Relaxed structures from a DFT study of an adlayer of C2H4 on Ir(111)

They can include metastable forms and reference structures, such as a clean host or a free molecule. Learned potentials proposed many of the starting structures, and made any amorphous part.

A slab (C14H28Ir96), relaxed in rev-vdW-DF2 with the first 64 atoms held:
138
Lattice="10.9144 0 0 -5.4572 9.4522 0 0 0 27.5" pbc="T T F"
Ir 1.364 0.788 6
Ir 4.093 0.788 6
Ir 6.822 0.788 6
Ir 9.55 0.788 6
Ir 0 3.151 6
Ir 2.729 3.151 6
Ir 5.457 3.151 6
Ir 8.186 3.151 6
Ir -1.364 5.514 6
Ir 1.364 5.514 6
Ir 4.093 5.514 6
Ir 6.822 5.514 6
Ir -2.729 7.877 6
Ir 0 7.877 6
Ir 2.729 7.877 6
Ir 5.457 7.877 6
Ir 0 0 8.228
Ir 2.729 0 8.228
Ir 5.457 0 8.228
Ir 8.186 0 8.228
Ir -1.364 2.363 8.228
Ir 1.364 2.363 8.228
Ir 4.093 2.363 8.228
Ir 6.822 2.363 8.228
Ir -2.729 4.726 8.228
Ir 0 4.726 8.228
Ir 2.729 4.726 8.228
Ir 5.457 4.726 8.228
Ir -4.093 7.089 8.228
Ir -1.364 7.089 8.228
Ir 1.364 7.089 8.228
Ir 4.093 7.089 8.228
Ir 0 1.575 10.456
Ir 2.729 1.575 10.456
Ir 5.457 1.575 10.456
Ir 8.186 1.575 10.456
Ir -1.364 3.938 10.456
Ir 1.364 3.938 10.456
Ir 4.093 3.938 10.456
Ir 6.822 3.938 10.456
Ir -2.729 6.301 10.456
Ir 0 6.301 10.456
Ir 2.729 6.301 10.456
Ir 5.457 6.301 10.456
Ir -4.093 8.665 10.456
Ir -1.364 8.665 10.456
Ir 1.364 8.665 10.456
Ir 4.093 8.665 10.456
Ir 1.364 0.788 12.684
Ir 4.093 0.788 12.684
Ir 6.822 0.788 12.684
Ir 9.55 0.788 12.684
Ir 0 3.151 12.684
Ir 2.729 3.151 12.684
Ir 5.457 3.151 12.684
Ir 8.186 3.151 12.684
Ir -1.364 5.514 12.684
Ir 1.364 5.514 12.684
Ir 4.093 5.514 12.684
Ir 6.822 5.514 12.684
Ir -2.729 7.877 12.684
Ir 0 7.877 12.684
Ir 2.729 7.877 12.684
Ir 5.457 7.877 12.684
Ir 0.022 0.012 14.907
Ir 2.738 0.006 14.919
Ir 8.185 -0.001 14.905
Ir 4.098 2.34 14.907
Ir -1.362 2.369 14.928
Ir 1.353 2.361 14.922
Ir 6.831 2.352 14.924
Ir -0.011 4.729 14.936
Ir 2.719 4.721 14.897
Ir 5.481 4.721 14.898
Ir 8.19 4.716 14.928
Ir -4.064 7.091 14.925
Ir -1.353 7.088 14.95
Ir 1.369 7.081 14.92
Ir 4.111 7.078 14.891
Ir 0.004 9.435 14.93
Ir 4.103 3.931 16.989
Ir 4.101 8.636 17
Ir 8.212 1.531 17.129
Ir 5.464 1.556 17.136
Ir 1.357 3.946 17.113
Ir -2.712 6.251 17.148
Ir 0.051 6.329 17.146
Ir 2.808 6.268 17.144
Ir 5.488 6.322 17.115
Ir 1.376 8.641 17.134
Ir -4.063 8.657 17.137
Ir -0.03 1.534 17.155
Ir 2.71 1.646 17.162
Ir 6.771 3.897 17.155
Ir -1.369 3.954 17.151
Ir -1.402 8.694 17.151
C 3.602 6.03 19.142
C 4.971 6.59 19.149
C -0.668 1.204 19.175
C 8.762 1.251 19.165
C 5.764 1.964 19.188
C 2.459 2.397 19.179
C 6.217 3.382 19.178
C 1.554 3.571 19.171
C -1.598 4.499 19.196
C -2.521 5.664 19.188
C 0.493 6.799 19.183
C 1.127 8.144 19.188
C -3.478 8.632 19.19
C -2.007 8.854 19.192
H 3.627 4.961 19.392
H 4.988 7.652 19.432
H 10.613 0.225 19.498
H 8.312 0.325 19.528
H 3.454 2.675 19.539
H 5.431 4.074 19.507
H 3.738 0.388 19.558
H 6.512 1.279 19.582
H 0.567 3.377 19.582
H -0.616 4.748 19.6
H 7.395 5.436 19.563
H 1.138 6.007 19.563
H -3.777 7.673 19.614
H 2.126 8.158 19.641
H 0.502 8.917 19.645
H 4.825 1.791 19.721
H 8.338 2.092 19.721
H -1.981 3.619 19.72
H 1.969 4.45 19.669
H -2.137 6.533 19.727
H -0.453 6.758 19.725
H -1.439 8.105 19.747
H -4.042 9.431 19.678
H 2.072 1.554 19.762
H -0.207 1.981 19.796
H 7.117 3.556 19.779
H 5.699 6.043 19.767
H 2.898 6.541 19.814

A slab (C14H28Ir96), relaxed in rev-vdW-DF2 with the first 64 atoms held:
138
Lattice="10.9144 0 0 -5.4572 9.4522 0 0 0 27.5" pbc="T T F"
Ir 1.364 0.788 6
Ir 4.093 0.788 6
Ir 6.822 0.788 6
Ir 9.55 0.788 6
Ir 0 3.151 6
Ir 2.729 3.151 6
Ir 5.457 3.151 6
Ir 8.186 3.151 6
Ir -1.364 5.514 6
Ir 1.364 5.514 6
Ir 4.093 5.514 6
Ir 6.822 5.514 6
Ir -2.729 7.877 6
Ir 0 7.877 6
Ir 2.729 7.877 6
Ir 5.457 7.877 6
Ir 0 0 8.228
Ir 2.729 0 8.228
Ir 5.457 0 8.228
Ir 8.186 0 8.228
Ir -1.364 2.363 8.228
Ir 1.364 2.363 8.228
Ir 4.093 2.363 8.228
Ir 6.822 2.363 8.228
Ir -2.729 4.726 8.228
Ir 0 4.726 8.228
Ir 2.729 4.726 8.228
Ir 5.457 4.726 8.228
Ir -4.093 7.089 8.228
Ir -1.364 7.089 8.228
Ir 1.364 7.089 8.228
Ir 4.093 7.089 8.228
Ir 0 1.575 10.456
Ir 2.729 1.575 10.456
Ir 5.457 1.575 10.456
Ir 8.186 1.575 10.456
Ir -1.364 3.938 10.456
Ir 1.364 3.938 10.456
Ir 4.093 3.938 10.456
Ir 6.822 3.938 10.456
Ir -2.729 6.301 10.456
Ir 0 6.301 10.456
Ir 2.729 6.301 10.456
Ir 5.457 6.301 10.456
Ir -4.093 8.665 10.456
Ir -1.364 8.665 10.456
Ir 1.364 8.665 10.456
Ir 4.093 8.665 10.456
Ir 1.364 0.788 12.684
Ir 4.093 0.788 12.684
Ir 6.822 0.788 12.684
Ir 9.55 0.788 12.684
Ir 0 3.151 12.684
Ir 2.729 3.151 12.684
Ir 5.457 3.151 12.684
Ir 8.186 3.151 12.684
Ir -1.364 5.514 12.684
Ir 1.364 5.514 12.684
Ir 4.093 5.514 12.684
Ir 6.822 5.514 12.684
Ir -2.729 7.877 12.684
Ir 0 7.877 12.684
Ir 2.729 7.877 12.684
Ir 5.457 7.877 12.684
Ir 2.744 0.025 14.899
Ir 5.481 -0.001 14.93
Ir 10.905 0.011 14.898
Ir 6.831 2.346 14.943
Ir -1.36 2.358 14.925
Ir 1.366 2.38 14.931
Ir 4.097 2.359 14.925
Ir 0.017 4.733 14.936
Ir 2.738 4.718 14.937
Ir 5.464 4.7 14.927
Ir 8.199 4.697 14.889
Ir -1.342 7.098 14.892
Ir 1.375 7.082 14.942
Ir 4.086 7.068 14.925
Ir 6.808 7.077 14.869
Ir 2.741 9.436 14.928
Ir -2.735 6.309 16.983
Ir -4.064 8.639 16.982
Ir 8.208 1.515 17.148
Ir 0.004 1.573 17.133
Ir 5.435 1.59 17.139
Ir -1.354 3.924 17.124
Ir 4.134 3.912 17.14
Ir 1.364 3.987 17.149
Ir 5.501 6.285 17.11
Ir -1.385 8.675 17.118
Ir 1.389 8.68 17.145
Ir 2.678 1.554 17.156
Ir 6.898 3.946 17.158
Ir 2.722 6.282 17.151
Ir -0.052 6.357 17.156
Ir 4.174 8.602 17.169
C 8.04 0.907 19.189
C 1.96 1.279 19.172
C 0.524 1.663 19.18
C 5.083 2.063 19.183
C 4.503 3.427 19.181
C -1.856 3.833 19.18
C 7.621 4.208 19.175
C 1.549 4.593 19.19
C 2.461 5.766 19.195
C 5.563 6.805 19.158
C -0.556 6.934 19.185
C 4.701 8.017 19.187
C -1.423 8.14 19.16
C 1.673 9.186 19.192
H 2.108 0.229 19.456
H 0.346 2.672 19.545
H 7.466 5.256 19.46
H 6.597 7.016 19.467
H -2.457 7.92 19.463
H 9.036 0.675 19.567
H 4.402 1.308 19.581
H 9.249 2.831 19.557
H 5.179 4.181 19.589
H 0.556 4.824 19.577
H 3.443 5.546 19.616
H -1.075 6.08 19.623
H 5.224 8.865 19.632
H 0.695 9.398 19.627
H -0.127 0.983 19.738
H 7.655 1.776 19.73
H 6.037 1.998 19.706
H 3.545 3.488 19.698
H 1.937 3.721 19.725
H -1.204 4.526 19.722
H 5.189 5.955 19.742
H 2.041 6.635 19.707
H 0.392 7.102 19.701
H 3.754 7.847 19.705
H 2.101 8.31 19.683
H 2.6 1.91 19.805
H 6.985 3.57 19.804
H -1.055 8.988 19.752

A slab (C14H28Ir96), relaxed in rev-vdW-DF2 with the first 64 atoms held:
138
Lattice="10.9144 0 0 -5.4572 9.4522 0 0 0 27.5" pbc="T T F"
Ir 1.364 0.788 6
Ir 4.093 0.788 6
Ir 6.822 0.788 6
Ir 9.55 0.788 6
Ir 0 3.151 6
Ir 2.729 3.151 6
Ir 5.457 3.151 6
Ir 8.186 3.151 6
Ir -1.364 5.514 6
Ir 1.364 5.514 6
Ir 4.093 5.514 6
Ir 6.822 5.514 6
Ir -2.729 7.877 6
Ir 0 7.877 6
Ir 2.729 7.877 6
Ir 5.457 7.877 6
Ir 0 0 8.228
Ir 2.729 0 8.228
Ir 5.457 0 8.228
Ir 8.186 0 8.228
Ir -1.364 2.363 8.228
Ir 1.364 2.363 8.228
Ir 4.093 2.363 8.228
Ir 6.822 2.363 8.228
Ir -2.729 4.726 8.228
Ir 0 4.726 8.228
Ir 2.729 4.726 8.228
Ir 5.457 4.726 8.228
Ir -4.093 7.089 8.228
Ir -1.364 7.089 8.228
Ir 1.364 7.089 8.228
Ir 4.093 7.089 8.228
Ir 0 1.575 10.456
Ir 2.729 1.575 10.456
Ir 5.457 1.575 10.456
Ir 8.186 1.575 10.456
Ir -1.364 3.938 10.456
Ir 1.364 3.938 10.456
Ir 4.093 3.938 10.456
Ir 6.822 3.938 10.456
Ir -2.729 6.301 10.456
Ir 0 6.301 10.456
Ir 2.729 6.301 10.456
Ir 5.457 6.301 10.456
Ir -4.093 8.665 10.456
Ir -1.364 8.665 10.456
Ir 1.364 8.665 10.456
Ir 4.093 8.665 10.456
Ir 1.364 0.788 12.684
Ir 4.093 0.788 12.684
Ir 6.822 0.788 12.684
Ir 9.55 0.788 12.684
Ir 0 3.151 12.684
Ir 2.729 3.151 12.684
Ir 5.457 3.151 12.684
Ir 8.186 3.151 12.684
Ir -1.364 5.514 12.684
Ir 1.364 5.514 12.684
Ir 4.093 5.514 12.684
Ir 6.822 5.514 12.684
Ir -2.729 7.877 12.684
Ir 0 7.877 12.684
Ir 2.729 7.877 12.684
Ir 5.457 7.877 12.684
Ir 1.379 2.343 14.896
Ir 4.107 2.342 14.924
Ir -1.356 2.373 14.889
Ir 6.811 2.365 14.904
Ir -0.001 4.736 14.899
Ir 2.752 4.728 14.906
Ir 5.456 4.719 14.92
Ir 8.175 4.737 14.927
Ir -4.086 7.085 14.949
Ir -1.352 7.085 14.929
Ir 1.381 7.092 14.922
Ir 4.113 7.087 14.929
Ir -5.446 9.449 14.919
Ir -2.718 9.429 14.934
Ir 0.002 9.435 14.932
Ir 2.735 9.44 14.905
Ir 8.216 1.583 17
Ir 1.374 3.93 16.99
Ir 2.735 1.549 17.114
Ir -0.007 1.642 17.145
Ir -1.385 3.944 17.118
Ir 6.818 3.948 17.139
Ir -2.679 6.322 17.148
Ir 2.753 6.3 17.136
Ir -1.373 8.643 17.15
Ir -4.134 8.68 17.145
Ir 1.397 8.69 17.131
Ir 4.119 8.669 17.133
Ir 5.525 1.556 17.153
Ir 4.05 3.875 17.161
Ir 5.465 6.244 17.151
Ir 0.078 6.265 17.152
C -0.192 2.435 19.146
C -1.357 3.348 19.148
C 6.128 1.155 19.173
C 2.967 1.898 19.172
C 3.535 3.268 19.178
C 6.559 4.462 19.192
C 5.634 5.627 19.19
C 0.804 6.025 19.175
C 2.257 6.345 19.189
C -2.261 6.773 19.189
C -1.715 8.155 19.195
C 4.679 8.688 19.187
C -4.755 8.817 19.184
C 1.373 9.298 19.167
H 8.626 2.836 19.427
H 0.724 2.987 19.398
H 6.79 1.962 19.502
H 2.802 3.991 19.547
H 0.598 4.996 19.497
H 2.4 9.373 19.529
H 9.62 0.093 19.64
H 1.062 0.32 19.566
H 3.625 1.139 19.587
H 7.54 4.683 19.615
H 4.635 5.383 19.551
H -1.565 6.023 19.566
H 2.474 7.335 19.583
H 4.323 7.76 19.644
H -2.421 8.879 19.603
H 1.997 1.821 19.666
H 6.149 3.576 19.684
H 2.878 5.619 19.723
H 5.997 6.492 19.748
H -3.205 6.671 19.727
H -4.244 8.018 19.724
H -0.759 8.262 19.714
H 0.859 8.512 19.727
H 5.22 1.162 19.788
H -0.29 1.573 19.82
H 4.464 3.349 19.754
H -1.244 4.249 19.77
H 0.2 6.713 19.779

A slab (C14H28Ir96), relaxed in rev-vdW-DF2 with the first 64 atoms held:
138
Lattice="10.9144 0 0 -5.4572 9.4522 0 0 0 27.5" pbc="T T F"
Ir 1.364 0.788 6
Ir 4.093 0.788 6
Ir 6.822 0.788 6
Ir 9.55 0.788 6
Ir 0 3.151 6
Ir 2.729 3.151 6
Ir 5.457 3.151 6
Ir 8.186 3.151 6
Ir -1.364 5.514 6
Ir 1.364 5.514 6
Ir 4.093 5.514 6
Ir 6.822 5.514 6
Ir -2.729 7.877 6
Ir 0 7.877 6
Ir 2.729 7.877 6
Ir 5.457 7.877 6
Ir 0 0 8.228
Ir 2.729 0 8.228
Ir 5.457 0 8.228
Ir 8.186 0 8.228
Ir -1.364 2.363 8.228
Ir 1.364 2.363 8.228
Ir 4.093 2.363 8.228
Ir 6.822 2.363 8.228
Ir -2.729 4.726 8.228
Ir 0 4.726 8.228
Ir 2.729 4.726 8.228
Ir 5.457 4.726 8.228
Ir -4.093 7.089 8.228
Ir -1.364 7.089 8.228
Ir 1.364 7.089 8.228
Ir 4.093 7.089 8.228
Ir 0 1.575 10.456
Ir 2.729 1.575 10.456
Ir 5.457 1.575 10.456
Ir 8.186 1.575 10.456
Ir -1.364 3.938 10.456
Ir 1.364 3.938 10.456
Ir 4.093 3.938 10.456
Ir 6.822 3.938 10.456
Ir -2.729 6.301 10.456
Ir 0 6.301 10.456
Ir 2.729 6.301 10.456
Ir 5.457 6.301 10.456
Ir -4.093 8.665 10.456
Ir -1.364 8.665 10.456
Ir 1.364 8.665 10.456
Ir 4.093 8.665 10.456
Ir 1.364 0.788 12.684
Ir 4.093 0.788 12.684
Ir 6.822 0.788 12.684
Ir 9.55 0.788 12.684
Ir 0 3.151 12.684
Ir 2.729 3.151 12.684
Ir 5.457 3.151 12.684
Ir 8.186 3.151 12.684
Ir -1.364 5.514 12.684
Ir 1.364 5.514 12.684
Ir 4.093 5.514 12.684
Ir 6.822 5.514 12.684
Ir -2.729 7.877 12.684
Ir 0 7.877 12.684
Ir 2.729 7.877 12.684
Ir 5.457 7.877 12.684
Ir 0.006 0.013 14.922
Ir 2.729 0.014 14.926
Ir 5.475 0.001 14.938
Ir 4.092 2.346 14.926
Ir 6.832 2.341 14.937
Ir -1.351 2.358 14.932
Ir 1.367 2.374 14.936
Ir -2.71 4.699 14.893
Ir 0.019 4.734 14.936
Ir 2.731 4.714 14.93
Ir 5.462 4.686 14.895
Ir -4.094 7.098 14.869
Ir -1.344 7.105 14.892
Ir 1.37 7.088 14.936
Ir 4.082 7.081 14.898
Ir 2.742 9.446 14.924
Ir 5.471 6.234 16.988
Ir -2.733 6.298 16.987
Ir 8.213 1.529 17.129
Ir 2.684 1.557 17.139
Ir -1.343 3.928 17.127
Ir 4.141 3.918 17.131
Ir 2.733 6.282 17.138
Ir -4.1 8.579 17.12
Ir 4.145 8.583 17.143
Ir -1.376 8.68 17.12
Ir 0.019 1.571 17.151
Ir 5.441 1.601 17.155
Ir 1.361 3.993 17.155
Ir 6.898 3.957 17.16
Ir -0.05 6.369 17.154
Ir 1.404 8.688 17.157
C 6.266 8.024 19.122
C 4.776 8.084 19.143
C 8.067 1.006 19.175
C 2.078 1.469 19.181
C 0.597 1.626 19.197
C 5.097 2.138 19.195
C 4.549 3.521 19.18
C -1.847 3.897 19.182
C 7.626 4.265 19.169
C 1.538 4.641 19.191
C 2.479 5.791 19.186
C -0.502 6.985 19.186
C -1.318 8.223 19.176
C 1.802 9.212 19.2
H 7.463 5.318 19.449
H 6.652 7.025 19.371
H 4.322 7.142 19.45
H -2.335 8.054 19.536
H 2.445 0.524 19.584
H 9.08 0.899 19.562
H 4.39 1.412 19.6
H 0.274 2.588 19.6
H -1.657 2.904 19.586
H 5.235 4.286 19.558
H 0.549 4.901 19.564
H 3.462 5.545 19.597
H -1.057 6.155 19.627
H 2.338 8.37 19.646
H 0.07 0.824 19.72
H 7.603 1.851 19.685
H 6.042 2.044 19.73
H 2.603 2.277 19.689
H 3.602 3.619 19.71
H -1.201 4.602 19.711
H 2.099 6.682 19.693
H 0.46 7.111 19.689
H -0.878 9.071 19.709
H 0.833 9.343 19.689
H 6.996 3.636 19.812
H 1.897 3.776 19.755
H -4.17 8.75 19.787
H 4.382 8.882 19.782

A slab (C16H32Ir96), relaxed in rev-vdW-DF2 with the first 64 atoms held:
144
Lattice="10.9144 0 0 -5.4572 9.4522 0 0 0 27.5" pbc="T T F"
Ir 1.364 0.788 6
Ir 4.093 0.788 6
Ir 6.822 0.788 6
Ir 9.55 0.788 6
Ir 0 3.151 6
Ir 2.729 3.151 6
Ir 5.457 3.151 6
Ir 8.186 3.151 6
Ir -1.364 5.514 6
Ir 1.364 5.514 6
Ir 4.093 5.514 6
Ir 6.822 5.514 6
Ir -2.729 7.877 6
Ir 0 7.877 6
Ir 2.729 7.877 6
Ir 5.457 7.877 6
Ir 0 0 8.228
Ir 2.729 0 8.228
Ir 5.457 0 8.228
Ir 8.186 0 8.228
Ir -1.364 2.363 8.228
Ir 1.364 2.363 8.228
Ir 4.093 2.363 8.228
Ir 6.822 2.363 8.228
Ir -2.729 4.726 8.228
Ir 0 4.726 8.228
Ir 2.729 4.726 8.228
Ir 5.457 4.726 8.228
Ir -4.093 7.089 8.228
Ir -1.364 7.089 8.228
Ir 1.364 7.089 8.228
Ir 4.093 7.089 8.228
Ir 0 1.575 10.456
Ir 2.729 1.575 10.456
Ir 5.457 1.575 10.456
Ir 8.186 1.575 10.456
Ir -1.364 3.938 10.456
Ir 1.364 3.938 10.456
Ir 4.093 3.938 10.456
Ir 6.822 3.938 10.456
Ir -2.729 6.301 10.456
Ir 0 6.301 10.456
Ir 2.729 6.301 10.456
Ir 5.457 6.301 10.456
Ir -4.093 8.665 10.456
Ir -1.364 8.665 10.456
Ir 1.364 8.665 10.456
Ir 4.093 8.665 10.456
Ir 1.364 0.788 12.684
Ir 4.093 0.788 12.684
Ir 6.822 0.788 12.684
Ir 9.55 0.788 12.684
Ir 0 3.151 12.684
Ir 2.729 3.151 12.684
Ir 5.457 3.151 12.684
Ir 8.186 3.151 12.684
Ir -1.364 5.514 12.684
Ir 1.364 5.514 12.684
Ir 4.093 5.514 12.684
Ir 6.822 5.514 12.684
Ir -2.729 7.877 12.684
Ir 0 7.877 12.684
Ir 2.729 7.877 12.684
Ir 5.457 7.877 12.684
Ir 2.734 0 14.928
Ir 8.19 0.004 14.914
Ir -1.359 2.363 14.929
Ir 1.367 2.359 14.929
Ir 4.097 2.367 14.914
Ir 6.82 2.358 14.914
Ir -2.726 4.722 14.928
Ir 0.004 4.73 14.914
Ir 2.728 4.721 14.914
Ir 5.463 4.726 14.929
Ir -4.089 7.093 14.914
Ir -1.365 7.084 14.914
Ir 1.369 7.089 14.928
Ir 4.096 7.085 14.928
Ir 0.003 9.448 14.929
Ir 5.456 9.447 14.914
Ir 0.035 1.538 17.12
Ir 2.778 1.563 17.12
Ir 5.436 1.572 17.125
Ir 8.177 1.596 17.125
Ir -1.315 3.926 17.12
Ir 1.343 3.935 17.125
Ir 6.857 3.901 17.12
Ir 4.085 3.959 17.125
Ir -2.75 6.298 17.125
Ir -0.008 6.322 17.125
Ir 2.764 6.264 17.12
Ir 5.507 6.289 17.12
Ir -1.329 8.628 17.12
Ir -4.101 8.685 17.125
Ir 1.414 8.652 17.12
Ir 4.071 8.662 17.125
C 0.433 1.069 19.15
C 7.255 3.433 19.15
C 3.162 5.796 19.15
C 6.112 6.18 19.15
C 3.383 1.453 19.15
C 4.835 1.677 19.155
C 7.787 2.063 19.155
C -0.71 3.816 19.15
C 0.742 4.04 19.155
C 3.694 4.426 19.155
C -3.35 6.403 19.155
C -0.399 6.789 19.155
C -0.931 8.159 19.15
C 2.019 8.543 19.15
C 3.471 8.766 19.155
C -4.492 9.152 19.155
H 9.175 0.292 19.538
H 3.132 0.478 19.536
H 7.063 1.361 19.538
H 1.151 1.775 19.536
H 5.081 2.655 19.538
H -0.962 2.841 19.536
H 2.97 3.724 19.537
H 7.973 4.138 19.536
H 0.988 5.018 19.537
H 5.86 5.205 19.535
H -1.123 6.088 19.537
H 3.88 6.501 19.535
H -3.104 7.381 19.537
H 1.767 7.568 19.536
H 5.699 8.45 19.537
H -0.213 8.864 19.536
H 5.39 0.937 19.736
H -0.491 1.181 19.72
H 8.705 1.953 19.735
H 2.825 2.198 19.72
H 1.297 3.3 19.735
H 6.33 3.544 19.719
H 4.612 4.316 19.736
H -1.268 4.562 19.72
H -2.796 5.663 19.735
H 2.237 5.907 19.72
H 0.52 6.679 19.735
H 5.554 6.925 19.719
H 4.026 8.026 19.735
H -1.855 8.27 19.72
H -3.573 9.042 19.735
H 1.46 9.288 19.719

A slab (C16H32Ir96), relaxed in rev-vdW-DF2 with the first 64 atoms held:
144
Lattice="10.9144 0 0 -5.4572 9.4522 0 0 0 27.5" pbc="T T F"
Ir 1.364 0.788 6
Ir 4.093 0.788 6
Ir 6.822 0.788 6
Ir 9.55 0.788 6
Ir 0 3.151 6
Ir 2.729 3.151 6
Ir 5.457 3.151 6
Ir 8.186 3.151 6
Ir -1.364 5.514 6
Ir 1.364 5.514 6
Ir 4.093 5.514 6
Ir 6.822 5.514 6
Ir -2.729 7.877 6
Ir 0 7.877 6
Ir 2.729 7.877 6
Ir 5.457 7.877 6
Ir 0 0 8.228
Ir 2.729 0 8.228
Ir 5.457 0 8.228
Ir 8.186 0 8.228
Ir -1.364 2.363 8.228
Ir 1.364 2.363 8.228
Ir 4.093 2.363 8.228
Ir 6.822 2.363 8.228
Ir -2.729 4.726 8.228
Ir 0 4.726 8.228
Ir 2.729 4.726 8.228
Ir 5.457 4.726 8.228
Ir -4.093 7.089 8.228
Ir -1.364 7.089 8.228
Ir 1.364 7.089 8.228
Ir 4.093 7.089 8.228
Ir 0 1.575 10.456
Ir 2.729 1.575 10.456
Ir 5.457 1.575 10.456
Ir 8.186 1.575 10.456
Ir -1.364 3.938 10.456
Ir 1.364 3.938 10.456
Ir 4.093 3.938 10.456
Ir 6.822 3.938 10.456
Ir -2.729 6.301 10.456
Ir 0 6.301 10.456
Ir 2.729 6.301 10.456
Ir 5.457 6.301 10.456
Ir -4.093 8.665 10.456
Ir -1.364 8.665 10.456
Ir 1.364 8.665 10.456
Ir 4.093 8.665 10.456
Ir 1.364 0.788 12.684
Ir 4.093 0.788 12.684
Ir 6.822 0.788 12.684
Ir 9.55 0.788 12.684
Ir 0 3.151 12.684
Ir 2.729 3.151 12.684
Ir 5.457 3.151 12.684
Ir 8.186 3.151 12.684
Ir -1.364 5.514 12.684
Ir 1.364 5.514 12.684
Ir 4.093 5.514 12.684
Ir 6.822 5.514 12.684
Ir -2.729 7.877 12.684
Ir 0 7.877 12.684
Ir 2.729 7.877 12.684
Ir 5.457 7.877 12.684
Ir 5.457 0.015 14.913
Ir -1.343 2.343 14.913
Ir 1.381 2.365 14.921
Ir 4.096 2.373 14.925
Ir 6.839 2.359 14.919
Ir -2.711 4.705 14.928
Ir 0.008 4.723 14.924
Ir 2.729 4.741 14.913
Ir 5.468 4.72 14.923
Ir -4.072 7.069 14.913
Ir -1.348 7.091 14.921
Ir 1.368 7.1 14.925
Ir 4.111 7.085 14.919
Ir -5.44 9.432 14.928
Ir -2.721 9.449 14.924
Ir 2.739 9.446 14.923
Ir 0.075 1.525 17.124
Ir 2.729 1.534 17.127
Ir 5.46 1.645 17.125
Ir 8.226 1.558 17.128
Ir -1.357 3.854 17.113
Ir 6.789 3.942 17.128
Ir 1.378 3.961 17.13
Ir 4.033 3.969 17.112
Ir -2.654 6.251 17.124
Ir 0 6.26 17.127
Ir 5.498 6.284 17.129
Ir 2.731 6.371 17.125
Ir -4.085 8.58 17.113
Ir -1.351 8.687 17.13
Ir 1.304 8.695 17.112
Ir 4.06 8.668 17.128
C 0.722 1.418 19.14
C 5.701 2.246 19.143
C -1.578 3.245 19.135
C 3.404 4.067 19.135
C -2.006 6.144 19.14
C 2.972 6.972 19.143
C -4.307 7.971 19.135
C 0.675 8.794 19.135
C 2.186 1.25 19.163
C 8.753 1.893 19.161
C 6.286 3.598 19.164
C 1.941 4.236 19.162
C -0.543 5.976 19.163
C 6.024 6.62 19.161
C 3.557 8.324 19.164
C -0.788 8.961 19.162
H 2.499 0.273 19.501
H 4.359 0.491 19.489
H 9.447 1.134 19.491
H 5.597 4.357 19.506
H -0.229 4.999 19.501
H 1.631 5.217 19.489
H 6.718 5.86 19.491
H 2.868 9.083 19.506
H 6.702 0.131 19.617
H 0.156 0.637 19.642
H 6.354 1.524 19.605
H 4.741 2.147 19.645
H 0.423 2.345 19.599
H 3.71 3.148 19.605
H -0.609 3.344 19.616
H -2.222 3.968 19.608
H 3.974 4.857 19.617
H -2.573 5.363 19.642
H 3.625 6.25 19.605
H 2.013 6.873 19.645
H -2.306 7.071 19.599
H 0.981 7.874 19.605
H -3.337 8.07 19.616
H -4.95 8.694 19.608
H 7.86 1.824 19.783
H 2.693 1.997 19.776
H 1.437 3.499 19.79
H 7.188 3.664 19.773
H 5.131 6.55 19.783
H -0.036 6.723 19.776
H -1.292 8.225 19.79
H 4.459 8.391 19.773
